Relaxed surfaces of ZrNiSi (Pnma)

Miller indices refer to the conventional cell with roughly a = 6.5 Å, b = 3.8 Å, c = 7.3 Å. A slab's termination, or an adsorbate's site, needn't be the most stable one. Unless it was free, the lattice is the bulk crystal's, which may come from another functional.

A (010) slab (8 Ni, 8 Si and 8 Zr atoms), relaxed in RPBE:
24
Lattice="6.5293 0 0 0 7.3526 0 0 0 20.7563" pbc="T T F"
Si 4.635 0.545 7.367
Si 1.37 3.131 7.367
Ni 2.26 0.745 7.529
Ni 5.525 2.931 7.529
Zr 3.284 5.274 7.535
Zr 0.019 5.755 7.535
Zr 0.02 1.433 9.355
Zr 3.285 2.243 9.355
Si 5.147 4.373 9.372
Si 1.883 6.656 9.372
Ni 1.13 4.268 9.484
Ni 4.395 6.761 9.484
Ni 2.134 0.592 11.273
Ni 5.399 3.084 11.273
Si 4.647 0.697 11.384
Si 1.382 2.98 11.384
Zr 3.244 5.109 11.401
Zr 6.509 5.919 11.401
Zr 6.51 1.597 13.222
Zr 3.246 2.079 13.222
Ni 1.005 4.421 13.228
Ni 4.269 6.608 13.228
Si 5.159 4.222 13.389
Si 1.895 6.807 13.389

A (010) slab with OH added as an adsorbate (1 H, 8 Ni, 1 O, 8 Si and 8 Zr atoms), relaxed in RPBE with the first 12 atoms held:
26
Lattice="6.5293 0 0 0 7.3526 0 0 0 20.7563" pbc="T T F"
Si 4.635 0.545 6.117
Si 1.37 3.131 6.117
Ni 2.26 0.745 6.279
Ni 5.525 2.931 6.279
Zr 3.284 5.274 6.285
Zr 0.019 5.755 6.285
Zr 0.02 1.433 8.105
Zr 3.285 2.243 8.105
Si 5.147 4.373 8.122
Si 1.883 6.656 8.122
Ni 1.13 4.268 8.234
Ni 4.395 6.761 8.234
Ni 2.216 0.554 10.069
Si 4.682 0.815 10.131
Si 1.42 2.867 10.091
Ni 5.489 3.112 10.077
Zr 3.194 5.055 10.105
Zr 6.432 5.974 10.112
Ni 0.858 4.355 11.771
Ni 4.17 6.769 11.871
Si 1.819 6.596 12.033
Zr 0.073 1.559 12.073
Zr 3.222 2.175 12.077
Si 5.039 4.326 12.108
O 1.618 2.236 13.555
H 1.435 3.055 14.048
